Relaxed crystal structures

CdSe (F-43m), relaxed in r2SCAN+D4:
{"group": "F-43m", "cell": {"a": 6.111}, "sites": [["Cd", "4a", 0, 0, 0], ["Se", "4c", 0.25, 0.25, 0.25]]}

CdSbBr2 (P-3m1), relaxed in r2SCAN+D4:
{"group": "P-3m1", "cell": {"a": 4.033, "c": 17.846}, "sites": [["Sb", "2d", "1/3", "2/3", 0.0458], ["Br", "2d", "1/3", "2/3", 0.7634], ["Cd", "2c", 0, 0, 0.3234], ["Br", "2d", "1/3", "2/3", 0.4099]]}

CdSb2Br2 (P-3m1), relaxed in r2SCAN+D4:
{"group": "P-3m1", "cell": {"a": 4.051, "c": 11.504}, "sites": [["Sb", "2d", "1/3", "2/3", 0.0707], ["Br", "2d", "1/3", "2/3", 0.6338], ["Cd", "1b", 0, 0, 0.5]]}

Sb4Br3 (P-3), relaxed in r2SCAN+D4:
{"group": "P-3", "cell": {"a": 7.114, "c": 11.61}, "sites": [["Sb", "6g", 0.3318, -0.0026, 0.0693], ["Sb", "2d", "1/3", "2/3", 0.5196], ["Br", "6g", 0.317, 0.9677, 0.6416]]}

Sb4Br3 (P-1), relaxed in r2SCAN+D4:
{"group": "P-1", "cell": {"a": 7.123, "b": 7.123, "c": 11.861, "alpha": 95.77, "beta": 78.46, "gamma": 120.02}, "sites": [["Sb", "2i", 0.3271, 0.6666, 0.0186], ["Sb", "2i", 0.856, -0.0028, 0.4301], ["Sb", "2i", 0.1916, 0.6688, 0.4333], ["Sb", "2i", 0.5214, 0.3339, 0.4292], ["Br", "2i", 0.267, 0.9641, 0.1408], ["Br", "2i", 0.9895, 0.3506, 0.1415], ["Br", "2i", 0.6039, 0.6872, 0.1405]]}

Cd3Se2Br2 (Pmc21), relaxed in r2SCAN+D4:
{"group": "Pmc2_1", "cell": {"a": 4.275, "b": 14.587, "c": 6.997}, "sites": [["Cd", "2a", 0, 0.0849, -0.0016], ["Cd", "2b", 0.5, 0.1737, 0.5], ["Cd", "2b", 0.5, 0.3421, 0.0101], ["Se", "2a", 0, 0.0864, 0.3762], ["Se", "2b", 0.5, 0.1731, 0.8774], ["Br", "2b", 0.5, 0.3457, 0.3855], ["Br", "2a", 0, 0.4255, 0.8757]]}

Cd3Se2Br2 (Pmc21), relaxed in r2SCAN+rVV10:
{"group": "Pmc2_1", "cell": {"a": 4.27, "b": 14.622, "c": 6.976}, "sites": [["Cd", "2a", 0, 0.0938, 0], ["Cd", "2b", 0.5, 0.1599, 0.509], ["Cd", "2b", 0.5, 0.3599, 0.8076], ["Se", "2a", 0, 0.0775, 0.3764], ["Se", "2b", 0.5, 0.1816, 0.8856], ["Br", "2b", 0.5, 0.3391, 0.431], ["Br", "2a", 0, 0.4368, 0.9543]]}
